Relaxed surfaces of Ca3Hf2SiAl2O12 (I41/acd)

Miller indices refer to the conventional cell with roughly a = 12.3 Å, c = 12.3 Å. A slab's termination, or an adsorbate's site, needn't be the most stable one. Unless it was free, the lattice is the bulk crystal's, which may come from another functional.

A (110) slab (16 Al, 24 Ca, 16 Hf, 96 O and 8 Si atoms), relaxed in r2SCAN with the first 84 atoms held:
160
Lattice="10.7609 0 0 -3.6837 10.1108 0 0 0 32.6517" pbc="T T F"
O 4.147 0.099 11.918
O -2.451 10.012 11.918
O -1.339 4.06 12.073
O 3.036 6.051 12.073
Ca 8.071 0 12.479
Si -0.921 2.528 12.479
Ca 0.848 5.055 12.479
Si 2.618 7.583 12.479
O 0.662 2.66 12.885
O 1.035 7.451 12.885
O 6.635 3.652 13.04
O 5.823 6.458 13.04
Al 4.476 0.633 13.579
O 3.474 2.099 13.616
Ca 4.444 4.422 13.578
Ca 8.014 5.689 13.578
O -1.778 8.012 13.616
Al -2.779 9.478 13.579
O 8.925 1.928 13.7
O 3.533 8.182 13.7
O 6.209 0.857 13.919
O 6.248 9.254 13.919
O 2.238 4.529 14.495
O -0.541 5.582 14.495
Hf 1.769 2.528 14.683
Hf 7.15 2.528 14.683
Hf -0.073 7.583 14.683
Hf 5.308 7.583 14.683
O 1.301 0.527 14.871
O 0.396 9.584 14.871
O 8.09 4.198 15.447
O 4.368 5.912 15.447
O 0.064 2.957 15.75
O 5.375 3.127 15.666
O 7.083 6.984 15.666
O 1.632 7.154 15.75
Ca 9.856 0.634 15.788
Al -0.938 4.422 15.787
Al 2.634 5.688 15.787
Ca 2.602 9.477 15.788
O 7.664 1.403 16.326
O 4.793 8.708 16.326
O 2.876 2.396 16.481
O -1.18 7.715 16.481
Ca 2.69 0 16.887
Si 4.46 2.528 16.887
Ca 6.229 5.055 16.887
Si -2.763 7.583 16.887
O 4.878 0.995 17.293
O -3.181 9.116 17.293
O -0.609 4.957 17.448
O 2.306 5.154 17.448
O 9.774 1.455 18.024
Al 8.054 1.895 17.987
Ca 0.864 3.161 17.986
Ca 0.833 6.95 17.986
Al 4.404 8.216 17.987
O 2.684 8.656 18.024
O 4.709 3.593 18.108
O 7.748 6.518 18.108
O 7.671 3.6 18.327
O 4.786 6.511 18.327
O 1.72 1.125 18.903
O -0.023 8.986 18.903
Hf 0 0 19.091
Hf 5.38 0 19.091
Hf -1.842 5.055 19.091
Hf 3.539 5.055 19.091
O 7.1 1.125 19.279
O 5.358 8.986 19.279
O 2.291 3.6 19.855
O -0.594 6.511 19.855
O -0.671 3.593 20.074
O 2.368 6.518 20.074
O 4.394 1.455 20.158
Al 2.674 1.895 20.195
Ca 6.245 3.161 20.196
Ca 6.213 6.95 20.196
Al -0.977 8.216 20.195
O -2.697 8.656 20.158
O 4.772 4.957 20.734
O 7.686 5.154 20.734
O 10.258 0.995 20.889
O 2.2 9.116 20.889
O 5.652 2.61 7.459
O 2.606 2.468 7.624
Si 4.194 2.666 8.143
O 6.475 7.189 8.226
Ca 2.64 0.074 8.253
Ca 6.212 4.92 8.275
O -2.015 6.013 8.542
O 4.128 4.241 8.555
O 9.36 0.153 8.728
Ca 7.687 1.617 8.66
O 2.884 9.85 8.691
O -0.381 3.548 8.816
Al 1.286 2.925 8.912
Ca 4.455 8.258 8.999
O 2.516 6.538 9.13
Si 7.793 7.215 9.122
O 4.163 1.467 9.318
O -2.409 8.727 9.292
O 1.285 1.293 9.523
Al 0.979 7.066 9.547
O 0.365 8.664 9.452
O 7.398 3.839 9.988
Hf -1.468 4.677 9.967
Hf 5.428 0.04 10.219
Hf 10.594 0.053 10.201
O 5.156 6.174 10.182
O 1.892 3.805 10.338
Hf 3.506 5.075 10.261
O -0.075 6.125 10.56
O 7.746 6.725 10.778
O 6.646 1.471 10.974
O 5.729 8.693 11.069
O 2.796 8.616 11.249
O 9.591 1.504 11.264
Al 6.319 3.173 11.331
O 4.6 3.638 11.312
Ca 2.647 1.831 11.42
Al 6.062 7.011 11.383
Ca -0.99 8.366 11.415
Ca 8.067 0.037 21.162
Si -0.875 2.534 21.292
Si 2.61 7.588 21.288
Ca 0.816 5.104 21.391
O 8.27 2.373 21.704
O 4.228 7.817 21.718
O 2.219 1.317 21.81
O -0.521 8.627 21.853
Al 4.426 4.453 22.432
Al 8.034 5.711 22.384
O 6.966 7.139 22.419
Ca 4.401 0.482 22.477
O 5.492 3.04 22.459
Ca -2.638 9.297 22.522
O -0.043 3.105 22.552
O -1.011 5.86 22.636
O 1.834 6.983 22.552
O 2.696 4.225 22.883
O 6.754 0.536 23.291
Hf 7.196 2.596 23.387
Hf 5.299 7.599 23.411
Hf 2.061 2.368 23.478
O 5.923 9.627 23.504
O 7.689 4.499 23.631
O 4.781 5.708 23.631
Hf -0.24 7.52 23.707
O 3.66 1.758 24.17
O -1.912 8.157 24.274
O 1.044 9.018 24.309
Al 2.687 9.294 24.283
Al 9.868 0.977 24.39
Ca -0.913 4.333 24.425
Ca 2.606 6.007 24.495
O 0.679 1.513 24.673
O 3.798 8.086 24.747
O 8.651 2.119 24.757
O 0.476 5.967 24.891

A (110) slab (16 Al, 24 Ca, 16 Hf, 96 O and 8 Si atoms), relaxed in r2SCAN with the first 88 atoms held:
160
Lattice="10.7609 0 0 -3.6837 10.1108 0 0 0 32.6517" pbc="T T F"
O 2.238 4.529 11.73
O -0.541 5.582 11.73
Hf 1.769 2.528 11.918
Hf 7.15 2.528 11.918
Hf -0.073 7.583 11.918
Hf 5.308 7.583 11.918
O 1.301 0.527 12.106
O 0.396 9.584 12.106
O 8.09 4.198 12.682
O 4.368 5.912 12.682
O 5.375 3.127 12.901
O 7.083 6.984 12.901
Ca 9.856 0.634 13.023
O 0.064 2.957 12.985
Al -0.938 4.422 13.022
Al 2.634 5.688 13.022
O 1.632 7.154 12.985
Ca 2.602 9.477 13.023
O 7.664 1.403 13.561
O 4.793 8.708 13.561
O 2.876 2.396 13.716
O -1.18 7.715 13.716
Ca 2.69 0 14.122
Si 4.46 2.528 14.122
Ca 6.229 5.055 14.122
Si -2.763 7.583 14.122
O 4.878 0.995 14.528
O -3.181 9.116 14.528
O -0.609 4.957 14.683
O 2.306 5.154 14.683
Al 8.054 1.895 15.222
Ca 0.864 3.161 15.221
Ca 0.833 6.95 15.221
Al 4.404 8.216 15.222
O 9.774 1.455 15.259
O 4.709 3.593 15.343
O 7.748 6.518 15.343
O 2.684 8.656 15.259
O 7.671 3.6 15.562
O 4.786 6.511 15.562
O 1.72 1.125 16.138
O -0.023 8.986 16.138
Hf 0 0 16.326
Hf 5.38 0 16.326
Hf -1.842 5.055 16.326
Hf 3.539 5.055 16.326
O 7.1 1.125 16.513
O 5.358 8.986 16.513
O 2.291 3.6 17.089
O -0.594 6.511 17.089
O -0.671 3.593 17.308
O 2.368 6.518 17.308
O 4.394 1.455 17.392
Al 2.674 1.895 17.43
Ca 6.245 3.161 17.431
Ca 6.213 6.95 17.431
Al -0.977 8.216 17.43
O -2.697 8.656 17.392
O 4.772 4.957 17.969
O 7.686 5.154 17.969
O 10.258 0.995 18.124
O 2.2 9.116 18.124
Ca 8.071 0 18.53
Si -0.921 2.528 18.53
Ca 0.848 5.055 18.53
Si 2.618 7.583 18.53
O 8.257 2.396 18.936
O 4.201 7.715 18.936
O 2.284 1.403 19.091
O -0.587 8.708 19.091
Ca 4.475 0.634 19.629
Al 4.443 4.422 19.63
Al 8.015 5.688 19.63
Ca -2.779 9.477 19.629
O 5.445 2.957 19.667
O 7.013 7.154 19.667
O -0.006 3.127 19.751
O 1.702 6.984 19.751
O 2.71 4.198 19.97
O -1.013 5.912 19.97
O 6.681 0.527 20.546
O 5.776 9.584 20.546
Hf 1.769 2.528 20.734
Hf 7.15 2.528 20.734
Hf -0.073 7.583 20.734
Hf 5.308 7.583 20.734
O 7.618 4.529 20.921
O 4.839 5.582 20.921
O 0.536 3.879 7.707
Hf -1.305 4.561 7.745
O 7.403 5.099 7.812
Hf 1.877 9.916 7.838
O 6.802 7.945 7.9
O 6.518 1.381 7.953
O -0.724 6.332 8.078
Ca -1.701 8.276 8.437
O 9.426 1.846 8.467
Al 6.468 6.382 8.465
O 3.026 8.575 8.539
Ca 2.104 2.2 8.595
O 4.353 3.075 8.651
Ca 5.856 9.747 8.858
O 0.388 10.019 8.991
O 1.083 0.071 9.199
Al 5.882 2.519 9.187
O 3.085 6.056 9.409
O -1.429 4.151 9.685
Ca 0.891 5.189 9.74
Si 2.722 7.539 9.844
Si 9.759 2.563 9.851
O 0.591 2.728 10.234
O 5.936 6.416 10.152
O 1.13 7.537 10.21
O 6.603 3.667 10.31
Ca 4.327 4.535 10.55
Al 4.262 0.574 10.72
O 5.922 1.197 10.659
O 3.238 1.955 10.723
O -1.772 8.005 10.746
Al -2.725 9.516 10.823
Ca 8.032 5.625 10.89
O 3.569 8.245 11.039
O 8.924 1.876 11.079
O 6.32 9.177 11.1
O 3.543 1.876 21.573
O -1.811 8.245 21.613
O 0.94 9.177 21.551
Ca 2.652 5.625 21.762
Al 2.655 9.516 21.828
Al 9.642 0.574 21.932
O 8.619 1.955 21.928
O 3.608 8.005 21.906
O 0.542 1.197 21.993
Ca -1.053 4.535 22.102
O 1.222 3.667 22.341
O 5.971 2.728 22.417
O 6.51 7.537 22.441
O 0.555 6.416 22.499
Si 4.379 2.563 22.801
Si -2.658 7.539 22.808
Ca 6.272 5.189 22.911
O 3.952 4.151 22.966
O 8.465 6.056 23.243
O 6.464 0.071 23.453
Al 0.502 2.519 23.464
O 5.769 10.019 23.661
Ca 0.475 9.747 23.793
O -1.028 3.075 24
Ca 7.485 2.2 24.057
O -2.355 8.575 24.113
O 4.045 1.846 24.185
Al 1.088 6.382 24.186
Ca 3.679 8.276 24.215
O 4.656 6.332 24.573
O 1.137 1.381 24.699
O 2.022 5.099 24.84
O 1.422 7.945 24.752
Hf -3.503 9.916 24.814
O 5.917 3.879 24.945
Hf 4.076 4.561 24.907

A (110) slab (16 Al, 24 Ca, 16 Hf, 96 O and 8 Si atoms), relaxed in r2SCAN with the first 92 atoms held:
160
Lattice="10.7609 0 0 -3.6837 10.1108 0 0 0 33.3119" pbc="T T F"
O 5.375 3.127 11.918
O 7.083 6.984 11.918
Ca 9.856 0.634 12.04
O 0.064 2.957 12.002
Al -0.938 4.422 12.039
Al 2.634 5.688 12.039
O 1.632 7.154 12.002
Ca 2.602 9.477 12.04
O 7.664 1.403 12.578
O 4.793 8.708 12.578
O 2.876 2.396 12.733
O -1.18 7.715 12.733
Ca 2.69 0 13.139
Si 4.46 2.528 13.139
Ca 6.229 5.055 13.139
Si -2.763 7.583 13.139
O 4.878 0.995 13.545
O -3.181 9.116 13.545
O -0.609 4.957 13.7
O 2.306 5.154 13.7
Al 8.054 1.895 14.239
Ca 0.864 3.161 14.238
Ca 0.833 6.95 14.238
Al 4.404 8.216 14.239
O 9.774 1.455 14.277
O 2.684 8.656 14.277
O 4.709 3.593 14.361
O 7.748 6.518 14.361
O 7.671 3.6 14.58
O 4.786 6.511 14.58
O 1.72 1.125 15.156
O -0.023 8.986 15.156
Hf 0 0 15.343
Hf 5.38 0 15.343
Hf -1.842 5.055 15.343
Hf 3.539 5.055 15.343
O 7.1 1.125 15.531
O 5.358 8.986 15.531
O 2.291 3.6 16.107
O -0.594 6.511 16.107
O -0.671 3.593 16.326
O 2.368 6.518 16.326
O 4.394 1.455 16.41
Al 2.674 1.895 16.447
Ca 6.245 3.161 16.448
Ca 6.213 6.95 16.448
Al -0.977 8.216 16.447
O -2.697 8.656 16.41
O 4.772 4.957 16.986
O 7.686 5.154 16.986
O 10.258 0.995 17.141
O 2.2 9.116 17.141
Ca 8.071 0 17.547
Si -0.921 2.528 17.547
Ca 0.848 5.055 17.547
Si 2.618 7.583 17.547
O 8.257 2.396 17.953
O 4.201 7.715 17.953
O 2.284 1.403 18.108
O -0.587 8.708 18.108
Ca 4.475 0.634 18.646
Al 4.443 4.422 18.647
Al 8.015 5.688 18.647
Ca -2.779 9.477 18.646
O 5.445 2.957 18.684
O 7.013 7.154 18.684
O -0.006 3.127 18.768
O 1.702 6.984 18.768
O 2.71 4.198 18.987
O -1.013 5.912 18.987
O 6.681 0.527 19.563
O 5.776 9.584 19.563
Hf 1.769 2.528 19.751
Hf 7.15 2.528 19.751
Hf -0.073 7.583 19.751
Hf 5.308 7.583 19.751
O 7.618 4.529 19.939
O 4.839 5.582 19.939
O 0.829 0.857 20.515
O 0.868 9.254 20.515
O 3.544 1.928 20.734
O -1.847 8.182 20.734
O 8.855 2.099 20.818
O 3.603 8.012 20.818
Al 9.857 0.633 20.855
Ca -0.937 4.422 20.856
Ca 2.634 5.689 20.856
Al 2.601 9.478 20.855
O 1.255 3.652 21.394
O 0.442 6.458 21.394
O 6.043 2.66 21.549
O 6.415 7.451 21.549
O 9.463 1.484 7.612
O 2.995 8.626 7.612
O -1.278 4.147 8.442
O 2.975 5.964 8.442
Ca 8.071 0 8.6
Si 9.787 2.581 8.728
Si 2.67 7.53 8.728
Ca 0.848 5.055 8.883
O 0.633 2.655 9.171
O 1.064 7.456 9.171
O 6.555 3.763 9.438
O 5.902 6.348 9.438
Ca 4.447 4.546 9.593
Ca 8.01 5.565 9.593
O 3.477 2.112 9.769
O -1.78 7.999 9.769
O 8.941 1.964 10.04
O 3.517 8.146 10.04
Al 4.528 0.846 10.138
O 6.236 0.872 10.09
O 6.221 9.238 10.09
Al -2.831 9.264 10.138
Hf 1.752 2.534 10.833
O 2.218 4.499 10.787
O -0.521 5.612 10.787
Hf -0.055 7.577 10.833
Hf 7.185 2.616 10.883
Hf 5.273 7.495 10.883
O 1.313 0.474 11.161
O 0.384 9.637 11.161
O 8.1 4.232 11.755
O 4.358 5.879 11.755
Ca 6.229 5.055 21.847
Ca 2.69 0 21.894
Si 4.46 2.54 21.903
Si 7.998 7.571 21.903
O 4.044 4.077 22.315
O 8.414 6.034 22.315
O 9.516 0.124 22.55
O 2.942 9.986 22.55
Ca 7.999 1.897 22.986
Ca 4.458 8.214 22.986
Al 0.845 3.122 23.059
Al 0.852 6.989 23.059
O 4.142 1.535 23.161
O -2.445 8.576 23.161
O -0.863 3.59 23.269
O 2.56 6.521 23.269
O 1.151 1.416 23.394
O 0.546 8.695 23.394
O 7.228 4.012 23.933
O 5.23 6.099 23.933
Hf 5.282 0.218 24.141
Hf 3.537 4.888 24.084
Hf -1.84 5.223 24.084
Hf -3.585 9.893 24.141
O 1.883 3.816 24.308
O -0.186 6.295 24.308
O 6.613 1.583 24.866
O 5.845 8.528 24.866
Al 6.204 3.268 25.164
Al 6.254 6.843 25.164
Ca 2.626 1.756 25.302
O 4.487 3.556 25.274
O 7.971 6.554 25.274
Ca -0.93 8.354 25.302
O 4.113 0.058 25.663
O -2.416 10.053 25.663

A (100) slab (16 Al, 24 Ca, 16 Hf, 96 O and 8 Si atoms), relaxed in r2SCAN with the first 68 atoms held:
160
Lattice="12.3416 0 0 0 12.4675 0 0 0 27.4888" pbc="T T F"
O 6.698 1.966 11.606
O 0.527 4.268 11.606
O 5.644 8.2 11.606
O 11.815 10.501 11.606
O 10.434 0.673 11.775
O 4.263 5.561 11.775
O 1.908 6.906 11.775
O 8.079 11.795 11.775
Hf 0 0 12.183
Hf 6.171 0 12.183
Si 1.543 3.117 12.183
Ca 4.628 3.117 12.183
Si 7.714 3.117 12.183
Ca 10.799 3.117 12.183
Hf 0 6.234 12.183
Hf 6.171 6.234 12.183
Ca 1.543 9.351 12.183
Si 4.628 9.351 12.183
Ca 7.714 9.351 12.183
Si 10.799 9.351 12.183
O 4.263 0.673 12.59
O 10.434 5.561 12.59
O 8.079 6.906 12.59
O 1.908 11.795 12.59
O 0.527 1.966 12.759
O 6.698 4.268 12.759
O 11.815 8.2 12.759
O 5.644 10.501 12.759
O 8.729 2.54 13.333
O 2.559 3.693 13.333
O 3.612 8.774 13.333
O 9.783 9.927 13.333
Al 3.085 0 13.744
Ca 9.256 0 13.745
Ca 3.085 6.234 13.745
Al 9.256 6.234 13.744
O 6.797 0.407 14.099
O 0.626 5.826 14.099
O 5.545 6.641 14.099
O 11.715 12.06 14.099
O 4.993 2.71 14.627
O 11.164 3.524 14.627
O 7.348 8.943 14.627
O 1.177 9.758 14.627
O 2.459 1.201 14.892
O 8.63 5.033 14.892
O 9.882 7.435 14.892
O 3.712 11.267 14.892
Ca 0 1.554 15.3
Al 6.171 1.556 15.3
Hf 3.085 3.117 15.3
Hf 9.256 3.117 15.3
Al 0 4.678 15.3
Ca 6.171 4.679 15.3
Ca 0 7.788 15.3
Al 6.171 7.79 15.3
Hf 3.085 9.351 15.3
Hf 9.256 9.351 15.3
Al 0 10.912 15.3
Ca 6.171 10.913 15.3
O 9.882 1.201 15.707
O 3.712 5.033 15.707
O 2.459 7.435 15.707
O 8.63 11.267 15.707
O 7.348 2.71 15.972
O 1.177 3.524 15.972
O 4.993 8.943 15.972
O 11.164 9.758 15.972
O 7.484 5.847 7.48
O 11.029 6.62 7.48
Ca 9.256 0 7.649
Al 9.256 6.234 7.775
O 11.419 0.588 7.87
O 7.093 11.88 7.87
O 1.212 2.748 8.379
O 7.407 3.259 8.441
O 11.106 9.209 8.441
O 4.959 9.72 8.379
O 4.848 4.238 8.646
Al 6.546 4.797 8.605
Al 11.967 7.671 8.605
O 1.322 8.229 8.646
O 9.747 4.907 8.815
O 8.766 7.56 8.815
Ca 6.218 1.344 8.86
Ca 12.295 11.123 8.86
Al 12.309 1.611 8.971
Hf 3.05 3.263 9.043
Ca 12.33 4.708 9.028
Ca 6.183 7.759 9.028
Hf 3.121 9.205 9.043
Al 6.204 10.857 8.971
O 4.026 1.564 9.064
O 2.145 10.903 9.064
Hf 9.193 3.088 9.294
Hf 9.319 9.38 9.294
O 8.646 1.159 9.508
O 9.866 11.308 9.508
O 2.245 5.07 9.569
O 3.926 7.398 9.569
O 11.168 2.777 9.723
O 7.344 9.691 9.723
O 6.769 5.773 10.197
O 11.744 6.694 10.197
O 0.55 0.495 10.263
O 5.621 11.973 10.263
Ca 3.085 0 10.405
Al 3.085 6.234 10.554
Al 9.256 0 10.659
Ca 9.256 6.234 10.676
O 2.605 2.657 11.033
O 3.565 9.81 11.033
O 8.756 3.736 11.109
O 9.757 8.731 11.109
O 11.677 5.838 16.442
O 6.836 6.63 16.442
O 5.486 0.403 16.516
O 0.685 12.065 16.516
Ca 3.085 0 16.787
Al 3.085 6.234 16.85
Al 9.256 0 16.876
Ca 9.256 6.234 16.958
O 9.912 3.667 17.213
O 8.6 8.801 17.213
O 3.582 2.533 17.298
O 2.589 9.934 17.298
O 7.999 0.666 17.936
O 5.623 4.27 17.9
O 0.547 8.198 17.9
O 10.514 11.802 17.936
O 11.906 1.921 17.982
O 6.606 10.547 17.982
O 1.876 5.666 18.054
O 4.294 6.801 18.054
Hf 6.195 0.087 18.301
Hf 6.354 6.237 18.264
Hf 12.158 6.231 18.264
Hf 12.318 12.381 18.301
Ca 1.569 3.255 18.36
Ca 4.602 9.212 18.36
Ca 7.89 3.085 18.497
Si 10.819 3.112 18.498
Si 4.575 3.171 18.492
Si 1.596 9.297 18.492
Si 7.693 9.356 18.498
Ca 10.623 9.382 18.497
O 7.971 5.355 18.681
O 10.541 7.112 18.681
O 11.904 4.3 18.936
O 6.608 8.167 18.936
O 1.843 0.768 19.025
O 5.521 1.916 19.038
O 0.65 10.551 19.038
O 4.328 11.699 19.025
O 9.801 2.613 19.582
O 3.575 3.872 19.561
O 2.596 8.595 19.561
O 8.711 9.855 19.582
Ca 3.085 6.234 19.774
Al 3.085 0 19.876

A (001) slab (16 Al, 24 Ca, 16 Hf, 96 O and 8 Si atoms), relaxed in r2SCAN with the first 68 atoms held:
160
Lattice="12.4675 0 0 0 12.4675 0 0 0 27.3616" pbc="T T F"
O 8.943 1.201 11.512
O 3.524 5.033 11.512
O 9.758 7.435 11.512
O 2.709 11.267 11.512
O 5.083 2.54 11.611
O 7.385 3.693 11.611
O 1.151 8.774 11.611
O 11.317 9.927 11.611
Al 1.561 0 12.138
Ca 4.671 0 12.138
Al 7.795 0 12.138
Ca 10.905 0 12.138
Hf 3.117 3.117 12.138
Hf 9.351 3.117 12.138
Ca 1.562 6.234 12.138
Al 4.673 6.234 12.138
Ca 7.796 6.234 12.138
Al 10.906 6.234 12.138
Hf 3.117 9.351 12.138
Hf 9.351 9.351 12.138
O 11.317 2.54 12.665
O 1.151 3.693 12.665
O 7.385 8.774 12.665
O 5.083 9.927 12.665
O 2.709 1.201 12.764
O 9.758 5.033 12.764
O 3.524 7.435 12.764
O 8.943 11.267 12.764
O 6.641 0.673 13.316
O 5.826 5.561 13.316
O 12.06 6.906 13.316
O 0.407 11.795 13.316
Si 0 3.117 13.681
Ca 6.234 3.117 13.681
Ca 0 9.351 13.681
Si 6.234 9.351 13.681
O 8.678 2.71 14.046
O 3.79 3.524 14.046
O 10.023 8.943 14.046
O 2.444 9.758 14.046
O 10.552 0.407 14.597
O 1.916 5.826 14.597
O 8.15 6.641 14.597
O 4.318 12.06 14.597
O 0.576 1.966 14.697
O 11.891 4.268 14.697
O 5.657 8.2 14.697
O 6.81 10.501 14.697
Hf 0 0 15.224
Hf 6.234 0 15.224
Ca 3.117 1.554 15.224
Al 9.351 1.556 15.224
Al 3.117 4.678 15.224
Ca 9.351 4.679 15.224
Hf 0 6.234 15.224
Hf 6.234 6.234 15.224
Ca 3.117 7.788 15.224
Al 9.351 7.79 15.224
Al 3.117 10.912 15.224
Ca 9.351 10.913 15.224
O 8.15 0.407 15.85
O 5.657 1.966 15.75
O 6.81 4.268 15.75
O 4.318 5.826 15.85
O 10.552 6.641 15.85
O 0.576 8.2 15.75
O 11.891 10.501 15.75
O 1.916 12.06 15.85
O 1.494 2.598 7.35
O 10.973 3.636 7.35
Ca 0 9.351 7.633
Si 0 3.117 7.828
O 2.17 8.816 7.9
O 10.297 9.886 7.9
O 1.731 0.094 8.385
O 10.736 6.14 8.385
O 4.41 6.594 8.395
O 8.057 12.107 8.395
O 4.299 1.026 8.637
Al 2.619 1.622 8.574
Al 9.849 4.612 8.574
O 8.168 5.208 8.637
O 11.946 1.875 8.784
O 0.522 4.359 8.784
O 7.174 7.889 8.813
O 5.293 10.812 8.813
Al 3.141 7.765 8.918
Ca 9.388 7.952 8.92
Ca 3.08 10.75 8.92
Al 9.327 10.937 8.918
Hf 6.152 0.054 9.01
Hf 6.315 6.18 9.01
Ca 9.183 1.535 9.195
Ca 3.284 4.698 9.195
Hf 12.441 0.009 9.289
Hf 0.026 6.224 9.289
O 6.921 1.985 9.607
O 5.547 4.249 9.607
O 1.98 6.578 9.62
O 11.949 8.197 9.604
O 0.519 10.504 9.604
O 10.488 12.123 9.62
O 2.453 2.663 10.105
O 10.015 3.571 10.105
O 3.727 8.848 10.227
O 8.74 9.853 10.227
Ca 6.234 9.351 10.272
Si 6.234 3.117 10.534
Si 0 9.351 10.623
Ca 0 3.117 10.689
O 5.898 6.724 10.922
O 6.57 11.977 10.922
O 0.386 0.698 11.045
O 12.081 5.536 11.045
O 10.066 2.717 16.328
O 2.401 3.517 16.328
O 8.661 8.958 16.397
O 3.807 9.743 16.397
Si 6.234 3.117 16.771
Si 0 9.351 16.79
Ca 6.234 9.351 16.782
Ca 0 3.117 16.953
O 11.916 0.618 17.1
O 0.552 5.616 17.1
O 6.638 6.924 17.149
O 5.829 11.777 17.149
O 3.597 1.213 17.675
O 8.87 5.021 17.675
O 11.267 8.761 17.719
O 1.201 9.94 17.719
O 7.403 2.581 17.784
O 5.064 3.652 17.784
O 2.781 7.471 17.913
O 9.686 11.23 17.913
Hf 2.948 3.097 18.15
Hf 9.519 3.136 18.15
Hf 9.371 9.24 18.199
Hf 3.097 9.461 18.199
Ca 7.718 0.138 18.309
Ca 4.749 6.096 18.309
Ca 1.457 0.018 18.387
Al 4.706 0.044 18.391
Al 10.833 0.054 18.427
Al 1.634 6.179 18.427
Al 7.762 6.189 18.391
Ca 11.01 6.216 18.387
O 1.3 2.289 18.634
O 11.168 3.945 18.634
O 9.633 1.273 18.928
O 2.834 4.961 18.928
O 8.939 7.43 18.931
O 5.05 8.798 18.907
O 7.418 9.903 18.907
O 3.529 11.271 18.931
O 5.814 0.888 19.454
O 6.653 5.346 19.454
O 0.422 6.749 19.523
O 12.045 11.952 19.523
Ca 6.234 3.117 19.696
Si 6.234 9.351 19.889

A (101) slab (16 Al, 24 Ca, 16 Hf, 96 O and 8 Si atoms), relaxed in r2SCAN with the first 84 atoms held:
160
Lattice="10.7609 0 0 3.5386 10.1625 0 0 0 32.4469" pbc="T T F"
O 2.436 2.556 11.78
O 10.235 2.743 11.896
O 11.348 8.565 11.931
O 4.985 6.867 11.967
Al 8.199 0.088 12.331
Ca 6.39 2.634 12.331
Al 4.588 5.169 12.331
Ca 2.779 7.715 12.331
O 2.855 5.353 12.694
O 13.458 10.064 12.73
O 8.561 9.201 12.766
O 7.763 6.343 12.881
Al 2.819 2.003 13.429
Si 9.985 3.272 13.427
Ca 9.969 7.085 13.43
Ca 6.374 8.354 13.427
O 1.865 0.5 13.454
O 10.9 4.63 13.515
O 7.245 0.826 13.641
O 5.59 4.472 13.621
O 8.402 3.559 13.744
O 4.539 1.752 13.792
O 12.161 7.169 14.365
Hf 0.145 0.103 14.523
Hf 5.526 0.103 14.523
Hf 1.914 5.184 14.523
Hf 7.295 5.184 14.523
O 4.187 8.211 14.492
O 10.403 2.158 14.555
O 2.429 3.2 14.682
O 6.188 6.81 15.303
O 10.051 8.616 15.255
O 9 5.896 15.426
O 7.345 9.543 15.406
O 3.689 5.739 15.532
Ca 8.216 2.015 15.62
Ca 4.621 3.284 15.617
Si 4.605 7.096 15.62
Al 11.771 8.366 15.618
O 12.725 9.869 15.593
O 6.826 4.026 16.166
O 1.132 0.305 16.316
O 6.029 1.168 16.281
O 11.735 5.016 16.353
Al 2.852 0.118 16.716
Ca 1.05 2.653 16.716
Al 10.002 5.199 16.716
Ca 8.2 7.735 16.716
O 3.242 1.804 17.116
O 9.605 3.502 17.08
O 4.355 7.626 17.151
O 12.154 7.812 17.266
Si 6.447 0.758 17.813
O 4.697 4.163 17.84
Al 6.43 4.57 17.814
Ca 2.835 5.839 17.813
Ca 13.58 9.651 17.815
O 8.03 1.176 17.9
O 9.673 6.375 18.006
O 6.773 9.137 18.026
O 9.735 9.331 18.129
O 6.759 6.277 18.177
O 10.842 1.531 18.75
O 5.531 1.519 18.94
Hf 3.756 2.67 18.909
Hf 9.137 2.67 18.909
O 1.981 3.82 18.878
Hf 5.526 7.751 18.909
Hf 10.906 7.751 18.909
O 7.432 3.808 19.067
O 4.293 9.225 19.641
O 12.077 6.171 19.689
O 4.278 6.364 19.792
O 12.139 9.127 19.812
O 10.244 4.163 19.918
Al 1.083 0.769 20.003
O 2.816 1.176 19.978
Si 11.827 4.581 20.005
Ca 8.232 5.85 20.003
Ca 8.216 9.663 20.005
O 9.658 7.689 20.551
O 8.668 1.837 20.738
O 4.271 3.535 20.702
O 6.696 7.876 20.667
O 1.948 5.384 7.535
O 8.084 5.387 7.526
O 8.141 9.951 7.62
Ca 1.396 3.233 7.937
Ca 8 7.676 7.99
Al 9.628 5.312 8.201
Al 3.084 0.033 8.3
O 10.123 6.932 8.363
O 5.837 8.674 8.383
O 7.761 2.512 8.525
O 4.992 2.679 8.596
Ca 6.338 0.778 8.74
Ca 6.446 4.392 8.79
Si 2.649 5.699 8.932
O 2.422 1.442 9.007
O 10.355 3.997 9.043
O 4.204 6.216 9.017
O 11.741 9.253 8.999
O 10.341 1.17 9.387
Al 13.299 9.735 9.427
O 2.555 4.183 9.623
Hf 8.968 2.619 10.005
O 7.08 6.577 9.964
Hf 5.319 7.593 10.024
Hf 3.824 2.666 10.144
O 12.53 6.558 10.059
Hf 10.817 7.744 10.057
O 9.027 8.835 10.121
O 3.665 8.833 10.366
O 7.873 4.138 10.852
O 4.85 1.026 10.953
O 7.887 1.215 11.041
O 4.983 4.006 11.094
O 6.528 9.223 11.109
Ca 1.051 0.8 11.204
Ca 11.74 4.528 11.242
Al 8.125 5.835 11.201
O 9.867 6.225 11.174
Si 8.122 9.604 11.223
Ca 6.468 2.721 20.879
Al 8.312 0.152 21.078
Al 4.568 5.223 21.077
Ca 2.905 7.839 21.139
O 6.522 0.438 21.534
O 1.528 4.105 21.508
O 6.331 5.008 21.541
O 0.643 1.222 21.667
Ca 10.126 3.135 22.215
Si 6.429 8.394 22.19
Ca 2.754 1.919 22.276
O 9.016 5.753 22.311
Al 10.023 7.214 22.251
O 7.394 9.731 22.312
O 3.688 5.922 22.42
O 12.733 9.656 22.41
O 4.859 8.655 22.451
O 11.721 6.933 22.746
Hf 5.581 0.201 23.211
Hf 7.302 5.279 23.183
O 7.828 3.195 23.305
Hf 12.474 5.112 23.256
O 6.789 7.254 23.322
Hf 0.366 0.092 23.497
O 4.891 2.17 23.461
O 9.677 8.483 23.466
O 10.923 4.322 23.896
O 1.981 0.861 24.067
O 9.738 1.58 24.177
Ca 4.594 6.999 24.221
Ca 11.91 8.731 24.237
Si 8.218 1.953 24.253
Al 4.63 3.687 24.252
O 7.187 0.747 24.492
O 3.073 4.28 24.506
O 5.847 4.862 24.56
O 3.294 8.696 24.699
